Relaxed point defects in Ge3MgIn2Te2 (C2)

Each is one defect in a periodic cell, named by the atoms that it adds and removes. Nearby atoms may have rearranged, and its site needn't be the most stable one. Unless it was free, the lattice is the bulk crystal's, which may come from another functional.

One Te vacancy (Ge24In16Mg8Te15), relaxed in r2SCAN:
63
Lattice="0 -12.6239 0 -11.1394 6.3119 -5.3318 5.8078 -18.9358 -11.1992" pbc="T T T"
In -2.681 -20.376 -14.937
In -2.734 -14.084 -14.877
Ge -4.759 -18.847 -14.506
Ge -4.868 -12.562 -14.478
Ge -1.687 -21.969 -13.108
Ge -1.737 -15.722 -13.094
In -3.62 -11.033 -12.791
In -3.851 -17.213 -12.673
Te 0.825 -25.375 -11.679
Te 0.807 -19.036 -11.677
Te -6.21 -15.883 -11.529
Ge -1.163 -20.81 -11.026
Ge -1.196 -14.509 -11.05
Ge -7.838 -10.821 -11.04
Ge -8.222 -5.009 -10.945
Te 3.763 -28.545 -10.589
Te 3.782 -22.207 -10.569
Te -3.261 -19.095 -10.465
Te -3.24 -12.742 -10.459
In 1.42 -23.568 -9.423
In 1.429 -17.31 -9.343
In -5.712 -13.99 -9.251
Ge -7.798 -12.428 -9.122
In -5.586 -7.672 -9.118
Ge -0.662 -15.747 -9.021
Ge -0.634 -9.373 -8.959
Ge -7.76 -6.256 -8.898
Mg 4.282 -26.594 -8.629
Mg 4.255 -20.424 -8.365
Mg -2.678 -17.283 -8.288
Mg -2.63 -10.966 -8.295
Mg -9.619 -1.458 -8.186
Ge 2.321 -12.61 -7.596
Ge -4.653 -15.688 -7.549
Ge -4.663 -9.489 -7.491
Ge 2.471 -18.751 -7.428
In 0.387 -20.311 -7.213
In 0.233 -14.134 -7.158
In -6.794 -11.001 -7.164
In -6.721 -4.617 -7.097
Te -2.125 -12.736 -6.091
Te -2.102 -6.43 -6.104
Te -9.103 -3.259 -5.974
Te -9.107 3.062 -5.948
Ge -4.112 -8.184 -5.488
Ge -4.13 -1.891 -5.467
Ge -11.124 1.312 -5.352
Ge -11.131 -5.003 -5.34
Te 0.882 -15.907 -4.968
Te 0.888 -9.599 -4.984
Te -6.158 -6.444 -4.851
Te -6.132 -0.108 -4.854
In -1.477 -4.603 -3.867
In -1.491 -10.926 -3.848
Ge -3.585 -9.403 -3.43
Ge -3.589 -3.108 -3.422
Mg 1.4 -14.156 -2.821
Mg -5.554 -4.691 -2.67
Mg -5.566 1.653 -2.673
Ge -0.495 -6.24 -2.062
Ge -0.54 -12.559 -2.034
In -2.592 -7.753 -1.645
In -2.637 -1.458 -1.623
